Relaxed crystal structures

GdOsSi3 (I4mm), relaxed in r2SCAN:
{"group": "I4mm", "cell": {"a": 4.185, "c": 9.916}, "sites": [["Gd", "2a", 0, 0, 0], ["Os", "2a", 0, 0, 0.3428], ["Si", "2a", 0, 0, 0.5769], ["Si", "4b", 0, 0.5, 0.2345]]}

GdRh2SiB (I4mm), relaxed in r2SCAN:
{"group": "I4mm", "cell": {"a": 3.947, "c": 9.514}, "sites": [["Gd", "2a", 0, 0, 0], ["B", "2a", 0, 0, 0.3739], ["Si", "2a", 0, 0, 0.624], ["Rh", "4b", 0, 0.5, 0.2637]]}

GdRh2GeSi (P4/mmm), relaxed in r2SCAN:
{"group": "P4/mmm", "cell": {"a": 4.079, "c": 10.213}, "sites": [["Gd", "1a", 0, 0, 0], ["Gd", "1d", 0.5, 0.5, 0.5], ["Si", "2g", 0, 0, 0.3785], ["Ge", "2h", 0.5, 0.5, 0.1247], ["Rh", "4i", 0, 0.5, 0.2584]]}

GdRh2GeSi (P4/nmm), relaxed in r2SCAN:
{"group": "P4/nmm", "origin": 2, "cell": {"a": 4.087, "c": 10.174}, "sites": [["Gd", "2c", 0.25, 0.25, 0.2506], ["Si", "2c", 0.25, 0.25, 0.6207], ["Ge", "2c", 0.25, 0.25, 0.8669], ["Rh", "2a", 0.75, 0.25, 0], ["Rh", "2b", 0.75, 0.25, 0.5]]}
